Relaxed point defects in Hg2Ta2O7 (Fd-3m)

Each is one defect in a periodic cell, named by the atoms that it adds and removes. Nearby atoms may have rearranged, and its site needn't be the most stable one. Unless it was free, the lattice is the bulk crystal's, which may come from another functional.

Ta in place of one Hg atom (Hg15O56Ta17, charge +3), loosely relaxed in r2SCAN:
88
Lattice="0 10.4817 0 -10.4817 0 0 0 0 10.4817" pbc="T T T"
Ta -7.813 2.568 0.045
Ta -5.264 5.241 0.016
Hg -7.915 7.879 0.002
Ta -0.008 10.479 0.016
O -1.378 9.184 0.617
O -6.392 3.79 0.731
O -3.911 1.239 1.247
O -3.785 4.572 1.157
O -1.937 6.564 1.163
O -7.159 1.175 1.327
O -9.193 6.556 1.312
O -0.622 1.283 1.391
O -3.917 8.389 1.382
O -9.201 9.744 1.357
O -9.006 3.264 1.496
O -5.883 6.406 1.477
O -1.199 3.903 1.945
O -6.562 9.015 2.035
Ta -2.44 5.247 2.429
Hg -2.592 0.006 2.595
Hg -5.273 2.503 2.583
Hg -7.846 5.252 2.635
Hg -10.449 7.886 2.631
Ta -10.385 2.569 2.67
Ta -5.207 7.85 2.653
Ta -7.877 10.392 2.669
O -9.192 1.177 3.409
O -3.905 6.37 3.401
O -1.18 5.937 3.772
O -6.535 0.628 3.926
O -1.387 2.087 3.925
O -3.422 4.1 3.89
O -1.236 9.257 3.897
O -6.29 4.11 4.029
O -8.36 8.983 3.959
O -4.485 9.105 3.971
O -9.76 3.809 4.106
O -6.154 6.826 4.284
O -3.965 1.355 4.505
O -8.983 6.384 4.613
Ta -4.813 5.243 4.805
Ta -2.662 2.639 5.201
Hg -7.865 2.684 5.295
Ta -0.035 5.252 5.253
Ta -7.773 7.734 5.342
Hg -2.572 7.987 5.272
Hg -10.45 10.478 5.282
Ta -5.24 10.468 5.26
O -1.515 4.11 5.878
O -6.449 9.093 5.956
O -4.323 3.638 6.139
O -4.04 6.343 6.253
O -0.742 6.732 6.373
O -5.904 1.32 6.516
O -3.852 9.842 6.523
O -9.19 1.271 6.616
O -2.019 1.503 6.574
O -9.104 8.447 6.555
O -9.403 4.619 6.73
O -7.147 6.546 6.793
O -6.838 3.855 7.156
O -1.262 9.354 7.168
Ta -5.344 2.74 7.777
Hg -2.639 5.229 7.844
Ta -0.041 7.92 7.817
Hg -7.881 0.001 7.884
Ta -2.648 0.111 7.881
Hg -10.478 2.607 7.911
Hg -5.328 7.772 7.871
Ta -7.991 5.23 7.975
O -3.926 1.515 8.385
O -9.335 6.553 8.578
O -4.608 4.109 8.967
O -1.503 7.221 8.986
O -6.524 2.024 9.145
O -1.316 0.748 9.205
O -1.306 3.927 9.194
O -9.861 9.176 9.168
O -6.624 9.221 9.209
O -3.38 9.335 9.2
O -8.588 3.907 9.328
O -6.744 5.857 9.373
O -4.13 6.706 9.71
O -9.134 1.278 9.885
Hg -2.633 2.602 10.447
Ta -2.675 7.924 10.376
Hg -5.286 0.016 10.451
Hg -10.45 5.24 10.451
